Relaxed structures from a DFT study of the intrinsic stacking fault on (111) in a random zinc-blende Ga0.5In0.5Sb alloy

They can include metastable forms and reference structures, such as a clean host or a free molecule. Learned potentials proposed many of the starting structures, and made any amorphous part.

The alloy (36 Ga, 36 In and 72 Sb atoms), relaxed in r2SCAN:
144
Lattice="13.4593 -7.7707 0 0 15.5415 0 0 -2.5903 22.01" pbc="T T T"
In 4.548 -2.567 0.436
Ga 6.744 1.248 0.366
Ga 11.128 1.199 0.434
In 2.275 1.315 0.39
In 2.25 9.02 0.434
In 11.203 -6.415 0.488
Ga 8.959 -2.544 0.483
Ga 13.426 -2.537 0.509
In 8.895 5.146 0.512
Ga 4.542 5.165 0.476
In 13.443 5.186 0.455
Ga 6.775 9.066 0.47
Sb 6.713 1.16 3.057
Sb 11.164 1.174 3.096
Sb 4.643 5.222 3.14
Sb 8.908 -2.602 3.179
Sb 13.364 -2.543 3.163
Sb 2.237 1.223 3.206
Sb 6.838 9.037 3.151
Sb 2.271 9.115 3.234
Sb 11.114 -6.492 3.312
Sb 4.453 -2.46 3.267
Sb 9.003 5.283 3.333
Sb 13.449 5.336 3.278
Ga 11.138 -1.334 4.011
Ga 8.937 -5.153 4.078
Ga 6.711 -1.304 4.092
In 4.524 2.578 4.148
In 8.923 2.563 4.082
In 13.388 2.618 4.079
In 2.276 6.452 4.132
Ga 6.775 6.521 4.127
In 4.585 10.406 4.141
In 13.439 -5.18 4.162
Ga 2.227 -1.24 4.167
Ga 11.227 6.534 4.173
Sb 11.199 -1.291 6.671
Sb 8.86 -5.109 6.756
Sb 6.588 -1.326 6.786
Sb 2.245 -1.15 6.833
Sb 6.658 6.42 6.814
Sb 11.344 6.582 6.836
Sb 8.833 2.632 6.893
Sb 13.449 2.575 6.881
Sb 0.118 2.588 6.974
Sb 4.505 2.595 6.998
Sb 2.357 6.371 6.969
Sb 4.605 10.28 6.952
Ga 6.727 -3.837 7.728
Ga 4.462 0.025 7.734
In 2.297 11.71 7.72
In 11.193 -3.882 7.768
In 8.92 -0.048 7.768
Ga 0.056 0.06 7.806
Ga 6.692 3.918 7.787
In 11.17 3.925 7.807
In 0.006 7.701 7.817
Ga 4.527 7.722 7.757
In 8.96 7.785 7.763
Ga 2.294 3.846 7.878
Sb 6.872 -3.766 10.407
Sb 4.386 0.065 10.405
Sb 4.521 7.786 10.403
Sb 13.451 -7.675 10.5
Sb 2.128 3.849 10.549
Sb 6.857 3.958 10.46
Sb 2.242 11.687 10.514
Sb 11.169 -3.893 10.604
Sb 9.067 -0.108 10.588
Sb 13.311 -0.101 10.646
Sb 11.138 3.774 10.621
Sb 9.137 7.706 10.596
Ga 11.263 -6.433 11.428
Ga 2.221 1.298 11.378
In 6.744 1.278 11.389
In 4.491 5.166 11.408
In 2.208 9.041 11.42
In 6.81 9.123 11.379
Ga 13.374 -2.655 11.459
In 4.538 -2.555 11.482
Ga 9.007 -2.603 11.501
Ga 11.154 1.243 11.53
Ga 9.034 5.16 11.463
In 13.415 5.201 11.488
Sb 11.269 -6.351 14.118
Sb 13.342 -2.642 14.139
Sb 2.393 1.17 14.079
Sb 9.081 5.14 14.149
Sb 8.927 -2.586 14.204
Sb 6.712 1.111 14.226
Sb 11.047 1.313 14.224
Sb 4.526 5.221 14.224
Sb 2.235 9.194 14.244
Sb 6.733 9.251 14.204
Sb 4.503 -2.615 14.337
Sb 0.015 12.823 14.307
Ga 11.136 -3.847 15.05
Ga 4.519 -0.075 15.139
Ga 8.92 -0.066 15.136
In 0.041 -0.011 15.121
In 13.408 0.025 15.111
In 2.229 3.822 15.057
In 6.784 3.782 15.117
Ga 11.225 3.845 15.106
In 8.993 7.825 15.077
Ga 6.747 -3.828 15.195
In 4.511 7.864 15.21
Ga 2.272 11.679 15.195
Sb 11.073 -3.81 17.746
Sb 4.561 -0.086 17.837
Sb 8.888 -0.094 17.848
Sb 11.308 3.918 17.794
Sb 13.45 -7.848 17.947
Sb 6.728 -3.897 17.901
Sb 6.746 3.686 17.932
Sb 2.234 3.866 17.877
Sb 0.132 7.844 17.929
Sb 8.83 7.83 17.903
Sb 2.286 11.684 17.895
Sb 4.517 7.902 18.036
Ga 4.529 -2.608 18.723
Ga 0.036 12.92 18.719
In 11.159 -6.429 18.83
Ga 8.908 -2.611 18.78
In 13.394 -2.593 18.803
Ga 6.72 1.163 18.806
In 11.197 1.271 18.801
In 4.531 5.179 18.846
In 8.977 5.164 18.785
Ga 2.286 9.154 18.8
In 2.292 1.251 18.884
Ga 6.725 9.133 18.87
Sb 4.591 -2.543 21.389
Sb 13.434 5.199 21.383
Sb 8.939 -2.622 21.492
Sb 6.627 1.186 21.505
Sb 2.267 9.07 21.45
Sb 13.336 -2.638 21.619
Sb 11.166 1.146 21.622
Sb 8.911 5.205 21.582
Sb 6.861 9.014 21.555
Sb 11.208 -6.315 21.655
Sb 2.235 1.464 21.699
Sb 4.621 5.113 21.657

The alloy (36 Ga, 36 In and 72 Sb atoms), relaxed in r2SCAN:
144
Lattice="13.4593 -7.7707 0 0 15.5415 0 2.2432 1.2951 22.0081" pbc="T T T"
In 4.553 -2.568 0.449
Ga 6.738 1.245 0.361
Ga 11.123 1.201 0.431
In 2.281 1.31 0.396
In 2.255 9.023 0.427
Ga 8.957 -2.547 0.484
Ga 13.427 -2.542 0.506
Ga 4.536 5.167 0.468
In 8.898 5.153 0.511
In 13.443 5.178 0.455
Ga 6.78 9.071 0.482
In 11.198 9.123 0.49
Sb 6.706 1.152 3.053
Sb 11.161 1.168 3.093
Sb 4.64 5.222 3.131
Sb 8.902 -2.609 3.181
Sb 13.361 -2.547 3.161
Sb 2.234 1.21 3.21
Sb 6.837 9.041 3.164
Sb 2.27 9.111 3.231
Sb 9 5.285 3.329
Sb 13.45 5.332 3.278
Sb 11.11 9.045 3.313
Sb 4.455 13.071 3.279
Ga 11.13 -1.342 4.011
Ga 6.709 -1.308 4.103
In 4.519 2.578 4.131
In 8.919 2.563 4.061
In 13.387 2.617 4.073
In 2.276 6.448 4.129
Ga 6.772 6.523 4.125
Ga 8.941 10.387 4.094
In 13.438 -5.182 4.157
Ga 11.227 6.53 4.171
In 4.577 10.398 4.165
Ga 2.231 14.29 4.178
Sb 11.185 -1.299 6.672
Sb 6.591 -1.322 6.8
Sb 6.659 6.429 6.813
Sb 11.35 6.585 6.831
Sb 8.872 10.435 6.774
Sb 2.259 14.386 6.847
Sb 8.837 2.646 6.867
Sb 13.453 2.587 6.873
Sb 13.585 -5.176 6.968
Sb 4.504 2.606 6.976
Sb 2.364 6.373 6.966
Sb 4.598 10.283 6.98
Ga 4.469 0.049 7.737
Ga 6.732 11.7 7.739
In 11.208 -3.885 7.8
In 13.46 -0.067 7.769
In 8.917 -0.021 7.761
Ga 6.691 3.919 7.755
In 11.171 3.929 7.801
Ga 4.528 7.719 7.779
In 8.967 7.78 7.769
Ga 13.526 7.834 7.783
In 2.287 11.709 7.772
Ga 2.3 3.848 7.88
Sb 4.39 0.111 10.41
Sb 6.852 3.945 10.419
Sb 4.518 7.765 10.432
Sb 6.884 11.762 10.413
Sb 13.459 7.861 10.467
Sb 11.198 -3.907 10.644
Sb 9.055 -0.07 10.581
Sb 13.294 -0.103 10.585
Sb 2.135 3.847 10.555
Sb 11.132 3.771 10.616
Sb 9.144 7.68 10.604
Sb 2.217 11.676 10.575
Ga 9.027 -2.57 11.445
Ga 2.198 1.296 11.398
In 4.511 5.131 11.429
In 2.178 8.999 11.421
In 6.822 9.1 11.389
Ga 11.282 9.068 11.437
In 4.543 13.021 11.41
Ga 13.405 -2.623 11.464
Ga 11.171 1.243 11.517
In 6.743 1.308 11.454
Ga 9.006 5.121 11.454
In 13.377 5.226 11.514
Sb 13.506 -2.469 14.141
Sb 8.976 -2.435 14.116
Sb 2.256 1.151 14.115
Sb 8.949 4.996 14.145
Sb 11.35 9.019 14.128
Sb 11.172 1.302 14.218
Sb 2.124 9.016 14.248
Sb 6.756 9.116 14.212
Sb 4.483 13.093 14.236
Sb 6.724 1.273 14.316
Sb 4.639 5.061 14.252
Sb 13.285 5.216 14.343
In 11.226 -3.841 15.062
Ga 8.976 0.034 15.142
Ga 13.367 0.033 15.089
In 2.26 3.814 15.103
Ga 11.133 3.827 15.147
In 4.482 7.734 15.133
In 9.029 7.668 15.069
Ga 13.499 7.761 15.102
In 2.206 11.697 15.142
Ga 4.487 0.041 15.157
Ga 6.793 3.799 15.159
In 6.761 11.757 15.196
Sb 13.31 0.071 17.774
Sb 6.83 3.792 17.849
Sb 13.569 7.833 17.789
Sb 11.058 -3.824 17.888
Sb 4.513 0.044 17.869
Sb 8.964 -0.025 17.866
Sb 2.221 3.791 17.934
Sb 11.121 3.792 17.856
Sb 8.994 7.564 17.896
Sb 4.492 7.765 17.938
Sb 2.386 11.74 17.954
Sb 6.762 11.796 18.024
Ga 2.283 1.269 18.747
Ga 6.771 1.265 18.707
In 13.394 -2.558 18.829
Ga 11.133 1.27 18.777
Ga 8.97 5.057 18.822
In 13.439 5.174 18.782
In 2.174 9.072 18.818
In 11.216 9.052 18.766
Ga 4.538 13.058 18.798
Ga 8.964 -2.519 18.867
In 4.534 5.121 18.864
In 6.806 9.078 18.851
Sb 2.22 1.311 21.401
Sb 6.833 1.334 21.377
Sb 4.519 12.963 21.448
Sb 11.176 1.261 21.489
Sb 8.872 5.076 21.514
Sb 9.104 -2.641 21.553
Sb 15.578 1.248 21.628
Sb 13.406 5.035 21.609
Sb 11.151 9.093 21.568
Sb 13.45 -2.433 21.654
Sb 4.477 5.34 21.686
Sb 6.876 9.005 21.66

The alloy (36 Ga, 36 In and 72 Sb atoms), relaxed in r2SCAN:
144
Lattice="13.4593 -7.7707 0 0 15.5415 0 -2.2432 1.2951 22.0082" pbc="T T T"
In 4.542 -2.569 0.446
Ga 6.743 1.241 0.369
Ga 11.126 1.196 0.437
In 2.274 1.316 0.388
In 2.249 9.035 0.439
In 11.202 -6.421 0.489
Ga 8.959 -2.545 0.486
In 8.892 5.146 0.51
Ga -0.027 5.236 0.509
Ga 4.535 5.165 0.464
Ga 6.779 9.069 0.468
In -0.009 12.955 0.459
Sb 6.72 1.148 3.06
Sb 11.166 1.164 3.101
Sb 4.643 5.222 3.126
Sb 8.907 -2.607 3.185
Sb 2.237 1.213 3.201
Sb -0.089 5.23 3.163
Sb 6.843 9.038 3.151
Sb 2.269 9.12 3.244
Sb 4.453 -2.472 3.277
Sb 9.004 5.28 3.329
Sb 11.114 9.041 3.311
Sb -0.003 13.099 3.282
Ga 11.137 -1.344 4.024
Ga 8.943 -5.154 4.086
Ga 6.706 -1.313 4.107
In -0.02 2.59 4.143
In 4.526 2.576 4.12
In 8.927 2.562 4.076
In 2.282 6.454 4.13
Ga 6.774 6.521 4.114
In -0.079 10.386 4.097
Ga 2.232 -1.246 4.174
Ga 11.232 6.526 4.17
In 4.588 10.396 4.161
Sb 11.185 -1.301 6.688
Sb 8.865 -5.102 6.766
Sb 6.573 -1.331 6.806
Sb 2.247 -1.15 6.84
Sb 6.654 6.427 6.799
Sb 11.35 6.584 6.832
Sb 8.836 2.645 6.884
Sb -0.034 10.351 6.901
Sb 0.115 2.601 6.95
Sb 4.506 2.603 6.962
Sb 2.361 6.375 6.966
Sb 4.598 10.276 6.975
Ga 4.453 0.052 7.737
In 8.962 7.782 7.741
In 2.282 11.706 7.733
In 11.201 -3.891 7.808
Ga 6.727 -3.849 7.755
In 8.902 -0.033 7.758
Ga 0.062 0.079 7.78
Ga 2.299 3.841 7.844
Ga 6.688 3.923 7.754
In 11.154 3.942 7.848
In 0.002 7.692 7.807
Ga 4.532 7.713 7.779
Sb 6.883 -3.794 10.435
Sb 4.37 0.119 10.411
Sb 6.847 3.959 10.421
Sb 4.533 7.754 10.432
Sb 0.001 0.117 10.466
Sb 2.139 3.832 10.509
Sb 2.224 11.673 10.528
Sb 9.038 -0.087 10.574
Sb -0.149 7.646 10.631
Sb 9.14 7.688 10.57
Sb 11.196 -3.922 10.656
Sb 11.109 3.796 10.67
In 4.532 -2.518 11.389
Ga 2.191 1.318 11.436
In 6.727 1.317 11.426
In 4.485 5.115 11.419
In 2.207 9.012 11.407
In 6.833 9.08 11.417
Ga 11.265 -6.492 11.45
Ga 9.032 -2.583 11.468
Ga 11.154 1.231 11.485
Ga -0.031 5.093 11.464
Ga 8.967 5.172 11.495
In -0.053 13.017 11.462
Sb 9.008 -2.463 14.146
Sb 0.156 5.057 14.141
Sb 11.244 8.927 14.148
Sb 4.521 -2.409 14.21
Sb 2.249 1.261 14.181
Sb 11.091 1.251 14.159
Sb 4.486 4.991 14.247
Sb 8.793 5.208 14.196
Sb 2.294 9.098 14.225
Sb 6.685 1.322 14.281
Sb 6.85 9.037 14.25
Sb -0.015 13.095 14.273
In 11.246 -3.931 15.084
In 6.757 -3.822 15.142
Ga 8.893 0.042 15.081
Ga 0.029 0.056 15.145
Ga 2.288 3.773 15.11
In 11.147 3.925 15.109
In -0.013 7.726 15.075
In 4.539 7.661 15.144
Ga 9.022 7.732 15.081
Ga 4.477 0.068 15.165
Ga 6.689 3.838 15.176
In 2.279 11.753 15.188
Sb 8.835 0.074 17.769
Sb 2.326 3.78 17.816
Sb 9.093 7.805 17.775
Sb 11.198 -3.979 17.919
Sb 0.045 0.049 17.858
Sb 4.467 -0.005 17.882
Sb 6.656 3.806 17.875
Sb 11.348 3.961 17.926
Sb -0.008 7.753 17.891
Sb 4.498 7.568 17.954
Sb 6.584 11.724 17.95
Sb 2.274 11.79 18.02
Ga 2.28 1.276 18.727
Ga 11.262 9.034 18.723
In 8.929 -2.547 18.844
Ga 6.656 1.275 18.773
In 11.155 1.3 18.814
Ga 4.471 5.042 18.811
In 8.969 5.17 18.815
In 6.749 9.039 18.773
Ga 0.045 13.055 18.771
Ga 4.467 -2.509 18.875
In 0.047 5.121 18.853
In 2.286 9.075 18.855
Sb 11.192 -6.46 21.384
Sb 2.344 1.339 21.391
Sb 0.026 12.964 21.428
Sb 6.693 1.26 21.487
Sb 4.378 5.065 21.508
Sb 4.612 -2.636 21.558
Sb 11.096 1.253 21.626
Sb 8.926 5.034 21.633
Sb 6.67 9.087 21.573
Sb 8.97 -2.43 21.666
Sb -0.011 5.346 21.676
Sb 2.375 9.007 21.663

The alloy (36 Ga, 36 In and 72 Sb atoms), relaxed in r2SCAN:
144
Lattice="13.4593 -7.7707 0 0 15.5415 0 2.2432 1.2951 22.0087" pbc="T T T"
In 4.554 -2.561 0.43
Ga 11.125 1.204 0.438
In 2.293 1.328 0.415
Ga 6.738 1.256 0.386
In 2.265 9.041 0.447
Ga 8.942 -2.555 0.488
Ga 13.416 -2.545 0.506
In 8.921 5.149 0.517
Ga 4.543 5.168 0.458
In 13.468 5.193 0.457
Ga 6.777 9.074 0.478
In 11.193 9.117 0.491
Sb 6.706 1.162 3.076
Sb 11.16 1.171 3.103
Sb 4.64 5.223 3.123
Sb 8.898 -2.613 3.184
Sb 13.357 -2.549 3.159
Sb 2.24 1.223 3.226
Sb 6.838 9.042 3.159
Sb 2.278 9.12 3.247
Sb 9.01 5.283 3.334
Sb 13.46 5.334 3.28
Sb 11.11 9.042 3.315
Sb 4.455 13.072 3.265
Ga 11.128 -1.343 4.013
Ga 6.704 -1.31 4.099
In 8.923 2.567 4.084
In 13.388 2.617 4.082
In 2.273 6.448 4.119
Ga 6.773 6.519 4.112
Ga 8.938 10.384 4.094
In 13.432 -5.181 4.161
In 4.521 2.591 4.155
Ga 11.235 6.529 4.176
In 4.587 10.405 4.171
Ga 2.237 14.295 4.176
Sb 11.178 -1.309 6.677
Sb 6.577 -1.333 6.794
Sb 6.651 6.416 6.798
Sb 11.352 6.58 6.838
Sb 8.856 10.428 6.772
Sb 2.254 14.39 6.845
Sb 8.838 2.646 6.892
Sb 13.45 2.579 6.883
Sb 13.567 -5.176 6.972
Sb 4.497 2.61 7.001
Sb 2.349 6.367 6.955
Sb 4.596 10.276 6.984
Ga 4.467 0.045 7.74
In 8.903 -0.035 7.749
In 8.957 7.769 7.748
In 11.186 -3.896 7.808
In 13.453 -0.076 7.785
Ga 6.692 3.921 7.78
In 11.179 3.928 7.824
Ga 4.522 7.704 7.76
Ga 13.525 7.838 7.794
In 2.289 11.713 7.76
Ga 6.724 11.695 7.754
Ga 2.279 3.85 7.884
Sb 4.399 0.107 10.41
Sb 4.517 7.742 10.408
Sb 6.874 11.755 10.434
Sb 6.863 3.955 10.45
Sb 13.467 7.877 10.481
Sb 9.042 -0.086 10.564
Sb 13.299 -0.111 10.606
Sb 11.161 3.779 10.642
Sb 2.109 3.855 10.558
Sb 9.132 7.673 10.578
Sb 2.238 11.689 10.56
Sb 11.164 -3.925 10.656
Ga 2.22 1.313 11.397
In 6.748 1.308 11.448
In 4.488 5.115 11.426
In 2.199 9.01 11.382
Ga 11.255 9.043 11.437
In 6.808 9.078 11.373
In 4.547 13.027 11.444
Ga 9.011 -2.573 11.474
Ga 13.357 -2.641 11.472
Ga 11.152 1.228 11.485
Ga 9.035 5.137 11.463
In 13.418 5.245 11.516
Sb 13.276 -2.564 14.14
Sb 8.907 -2.471 14.144
Sb 2.369 1.253 14.097
Sb 9.099 5.057 14.14
Sb 11.227 8.906 14.111
Sb 11.082 1.235 14.155
Sb 4.494 5.003 14.239
Sb 6.71 9.041 14.181
Sb 2.245 9.071 14.184
Sb 6.75 1.313 14.298
Sb 13.514 5.309 14.33
Sb 4.533 13.127 14.271
In 9.006 10.397 15.043
In 13.491 -5.234 15.054
Ga 11.104 -1.27 15.077
Ga 4.512 2.496 15.129
Ga 8.972 2.561 15.122
In 13.378 2.584 15.099
In 2.196 6.412 15.079
In 6.799 6.38 15.114
Ga 11.208 6.414 15.099
Ga 2.3 14.327 15.131
Ga 6.756 -1.222 15.171
In 4.489 10.449 15.16
Sb 11.095 -1.234 17.8
Sb 4.523 2.456 17.831
Sb 8.957 2.576 17.838
Sb 11.085 6.403 17.794
Sb 2.332 14.288 17.829
Sb 13.598 -5.25 17.882
Sb 6.776 -1.279 17.88
Sb 13.284 2.497 17.916
Sb 6.853 6.422 17.934
Sb 2.266 6.458 17.884
Sb 9.017 10.548 17.863
Sb 4.485 10.501 17.975
Ga 2.318 1.256 18.74
Ga 6.77 1.274 18.696
Ga 4.535 13.052 18.743
In 13.399 -2.572 18.819
Ga 8.979 -2.515 18.808
Ga 11.101 1.26 18.8
Ga 8.978 5.091 18.806
In 13.444 5.174 18.773
In 2.197 9.088 18.848
In 6.804 9.11 18.838
In 11.221 9.056 18.758
In 4.533 5.115 18.851
Sb 2.239 1.332 21.407
Sb 6.839 1.353 21.383
Sb 4.525 12.966 21.417
Sb 9.099 -2.647 21.521
Sb 11.162 1.257 21.518
Sb 8.891 5.082 21.516
Sb 13.435 5.039 21.613
Sb 11.143 9.087 21.57
Sb 13.433 -2.439 21.657
Sb 15.592 1.256 21.663
Sb 4.471 5.351 21.683
Sb 6.874 9.011 21.659

The alloy (36 Ga, 36 In and 72 Sb atoms), relaxed in r2SCAN:
144
Lattice="13.4593 -7.7707 0 0 15.5415 0 -2.2432 1.2951 22.0091" pbc="T T T"
In 4.549 -2.575 0.445
Ga 6.751 1.25 0.401
Ga 11.137 1.186 0.445
In 2.283 1.333 0.405
In 2.247 9.033 0.42
In 11.2 -6.416 0.497
Ga 8.957 -2.545 0.464
In 8.92 5.139 0.504
Ga -0.048 5.237 0.514
Ga 4.523 5.169 0.465
Ga 6.772 9.08 0.485
In 0.017 12.947 0.464
Sb 6.719 1.157 3.085
Sb 11.168 1.162 3.107
Sb 4.633 5.224 3.127
Sb 8.904 -2.611 3.169
Sb 2.241 1.226 3.219
Sb -0.103 5.231 3.164
Sb 6.835 9.044 3.164
Sb 2.268 9.119 3.226
Sb 4.455 -2.474 3.276
Sb 9.011 5.279 3.327
Sb 11.112 9.047 3.318
Sb 0.002 13.1 3.284
Ga 11.126 -1.346 4.023
Ga 8.939 -5.153 4.091
Ga 6.711 -1.316 4.101
In 4.527 2.588 4.149
In 8.935 2.565 4.09
In 2.272 6.455 4.123
Ga 6.775 6.517 4.106
In -0.071 10.385 4.09
Ga 2.236 -1.244 4.172
In -0.023 2.595 4.157
Ga 11.235 6.529 4.171
In 4.577 10.397 4.168
Sb 11.181 -1.309 6.685
Sb 8.862 -5.11 6.771
Sb 6.585 -1.334 6.8
Sb 2.256 -1.153 6.838
Sb 6.656 6.418 6.794
Sb 11.357 6.581 6.834
Sb 8.848 2.641 6.898
Sb -0.01 10.349 6.89
Sb 0.11 2.598 6.966
Sb 4.509 2.612 6.994
Sb 2.354 6.369 6.959
Sb 4.597 10.274 6.98
Ga 4.465 0.048 7.726
In 8.961 7.77 7.743
In 11.188 -3.893 7.815
Ga 6.726 -3.849 7.754
In 8.909 -0.038 7.771
Ga 0.07 0.072 7.785
Ga 6.704 3.925 7.78
In 11.179 3.933 7.835
In -0.004 7.694 7.791
Ga 4.526 7.706 7.761
In 2.291 11.711 7.755
Ga 2.286 3.846 7.87
Sb 6.866 -3.789 10.435
Sb 4.38 0.11 10.393
Sb 4.514 7.747 10.408
Sb 0.006 0.111 10.47
Sb 2.108 3.845 10.541
Sb 6.868 3.964 10.452
Sb 9.041 -0.088 10.591
Sb -0.169 7.655 10.612
Sb 9.128 7.676 10.575
Sb 2.228 11.674 10.554
Sb 11.158 -3.919 10.663
Sb 11.147 3.788 10.655
Ga 11.256 -6.495 11.419
In 4.531 -2.511 11.417
Ga 2.213 1.313 11.411
In 6.728 1.31 11.419
In 4.481 5.114 11.399
In 2.19 8.998 11.393
In 6.808 9.077 11.381
Ga 8.996 -2.581 11.5
Ga 11.156 1.239 11.505
Ga -0.089 5.119 11.466
Ga 9.031 5.153 11.501
In -0.043 13.021 11.497
Sb 2.36 1.255 14.124
Sb -0.148 5.191 14.129
Sb 11.236 8.913 14.086
Sb 8.894 -2.484 14.176
Sb 4.513 -2.401 14.237
Sb 11.096 1.25 14.175
Sb 4.485 4.999 14.206
Sb 9.1 5.081 14.191
Sb 6.718 9.036 14.189
Sb 2.24 9.056 14.198
Sb 6.715 1.317 14.26
Sb 0.066 13.091 14.306
Ga 11.136 -1.286 15.009
In 9.023 -5.173 15.071
Ga 6.717 -1.206 15.147
In 0.019 2.53 15.091
Ga 4.501 2.514 15.138
Ga 8.933 2.547 15.078
In 2.217 6.4 15.119
In 6.757 6.374 15.139
Ga 11.249 6.444 15.109
In -0.058 10.386 15.124
In 4.487 10.467 15.108
Ga 2.297 -1.216 15.158
Sb 11.248 -1.305 17.69
Sb 6.631 -1.231 17.846
Sb 8.817 2.515 17.765
Sb 4.455 2.559 17.85
Sb 11.287 6.507 17.813
Sb 9.125 -5.242 17.896
Sb 2.283 -1.262 17.874
Sb 0.053 2.462 17.936
Sb 2.356 6.415 17.938
Sb -0.01 10.489 17.947
Sb 4.517 10.552 17.914
Sb 6.612 6.394 17.961
Ga 0.041 13.045 18.714
In 8.968 -2.552 18.793
Ga 4.484 -2.5 18.82
Ga 2.293 1.264 18.754
Ga 6.648 1.286 18.763
In 11.15 1.295 18.771
Ga 4.469 5.069 18.836
In 8.987 5.136 18.803
In 0.012 5.152 18.838
Ga 11.29 9.013 18.752
In 2.297 9.1 18.846
In 6.743 9.084 18.795
Sb 11.203 -6.457 21.418
Sb 2.359 1.344 21.426
Sb 0.042 12.96 21.396
Sb 4.614 -2.639 21.529
Sb 6.692 1.274 21.494
Sb 4.383 5.073 21.538
Sb 8.967 -2.436 21.637
Sb 11.095 1.243 21.604
Sb 8.96 5.014 21.634
Sb 6.659 9.095 21.6
Sb -0.037 5.363 21.674
Sb 2.382 9.009 21.665

The alloy (36 Ga, 36 In and 72 Sb atoms), relaxed in r2SCAN:
144
Lattice="13.4593 -7.7707 0 0 15.5415 0 0 -2.5903 22.0106" pbc="T T T"
In 2.279 1.346 0.413
Ga 6.745 1.281 0.38
In 13.446 5.204 0.432
In 2.254 9.005 0.448
In 11.199 -6.428 0.507
In 4.551 -2.557 0.451
Ga 8.96 -2.546 0.478
Ga 13.419 -2.535 0.495
Ga 11.127 1.2 0.468
In 8.906 5.148 0.498
Ga 4.542 5.172 0.461
Ga 6.779 9.051 0.478
Sb 6.715 1.174 3.07
Sb 11.167 1.171 3.124
Sb 4.64 5.223 3.125
Sb 8.908 -2.605 3.177
Sb 13.36 -2.543 3.151
Sb 2.236 1.231 3.225
Sb 6.839 9.031 3.157
Sb 2.275 9.105 3.247
Sb 11.109 -6.501 3.325
Sb 4.456 -2.462 3.28
Sb 9.007 5.281 3.321
Sb 13.453 5.341 3.262
Ga 11.136 -1.344 4.022
Ga 8.937 -5.153 4.086
Ga 6.713 -1.299 4.094
In 8.927 2.572 4.094
In 13.396 2.628 4.079
In 2.273 6.44 4.129
Ga 6.775 6.513 4.115
In 13.431 -5.173 4.16
Ga 2.229 -1.24 4.17
In 4.524 2.59 4.156
Ga 11.232 6.524 4.176
In 4.586 10.401 4.154
Sb 11.187 -1.305 6.683
Sb 8.861 -5.107 6.766
Sb 6.587 -1.32 6.79
Sb 2.25 -1.146 6.838
Sb 6.655 6.416 6.798
Sb 11.354 6.579 6.838
Sb 8.839 2.649 6.903
Sb 13.453 2.591 6.882
Sb 0.11 2.602 6.971
Sb 4.503 2.612 7.004
Sb 2.35 6.366 6.962
Sb 4.6 10.275 6.967
Ga 6.724 -3.838 7.732
Ga 4.464 0.043 7.733
In 8.959 7.771 7.74
In 2.299 11.716 7.747
In 11.189 -3.892 7.812
In 13.458 -0.065 7.787
In 8.915 -0.033 7.765
Ga 0.063 0.074 7.793
Ga 6.695 3.926 7.794
In 11.178 3.929 7.836
Ga 4.523 7.704 7.752
Ga 2.284 3.847 7.888
Sb 6.868 -3.78 10.408
Sb 4.388 0.088 10.404
Sb 4.517 7.734 10.398
Sb -0.001 0.106 10.482
Sb 6.859 3.956 10.467
Sb 2.243 11.676 10.545
Sb 9.058 -0.096 10.584
Sb 13.303 -0.11 10.609
Sb 2.112 3.842 10.56
Sb 9.128 7.664 10.571
Sb 11.167 -3.926 10.659
Sb 11.148 3.77 10.655
In 6.807 9.089 11.329
Ga 11.241 -6.498 11.433
Ga 2.218 1.3 11.406
In 6.744 1.293 11.414
In 4.479 5.117 11.439
In 2.207 9.004 11.381
Ga 9.003 -2.592 11.477
Ga 13.369 -2.641 11.468
In 4.543 -2.531 11.453
Ga 11.166 1.226 11.523
Ga 9.031 5.138 11.496
In 13.42 5.234 11.481
Sb 11.206 -6.626 14.106
Sb 13.3 -2.559 14.132
Sb 8.893 -2.503 14.147
Sb 2.371 1.236 14.111
Sb 6.707 9.067 14.128
Sb 11.103 1.232 14.201
Sb 9.101 5.069 14.182
Sb 2.261 9.07 14.184
Sb 4.529 -2.441 14.283
Sb 6.741 1.293 14.252
Sb 4.48 5.016 14.255
Sb 0.068 13.07 14.287
Ga 11.099 -1.31 15.044
In 0.022 2.533 15.016
In 8.98 -5.169 15.105
Ga 2.297 -1.242 15.141
Ga 4.527 2.495 15.097
Ga 8.945 2.54 15.097
In 13.419 2.598 15.13
In 2.192 6.434 15.145
In 6.78 6.43 15.088
Ga 11.256 6.428 15.084
Ga 6.748 -1.229 15.156
In 4.504 10.424 15.199
Sb 11.051 -1.382 17.743
Sb 2.296 -1.395 17.84
Sb 4.588 2.529 17.786
Sb 8.86 2.522 17.792
Sb 0.031 2.575 17.835
Sb 11.33 6.421 17.772
Sb 8.858 -5.114 17.948
Sb 6.722 -1.312 17.86
Sb 6.758 6.671 17.897
Sb 2.231 6.609 17.965
Sb 0.078 10.384 17.959
Sb 4.518 10.38 18.033
Ga 4.526 -2.587 18.745
In 8.982 5.182 18.744
Ga 0.055 12.946 18.701
In 11.189 -6.473 18.822
Ga 8.9 -2.585 18.8
In 13.387 -2.564 18.8
Ga 6.714 1.225 18.753
In 11.183 1.246 18.785
In 2.298 1.262 18.842
In 4.544 5.189 18.802
Ga 2.282 9.139 18.819
Ga 6.729 9.134 18.889
Sb 4.593 -2.518 21.421
Sb 13.448 5.238 21.381
Sb 8.933 -2.603 21.52
Sb 6.629 1.214 21.478
Sb 2.277 9.058 21.478
Sb 13.326 -2.627 21.627
Sb 11.174 1.132 21.62
Sb 4.627 5.113 21.634
Sb 8.915 5.204 21.56
Sb 6.857 8.999 21.578
Sb 11.207 -6.337 21.658
Sb 2.232 1.483 21.673
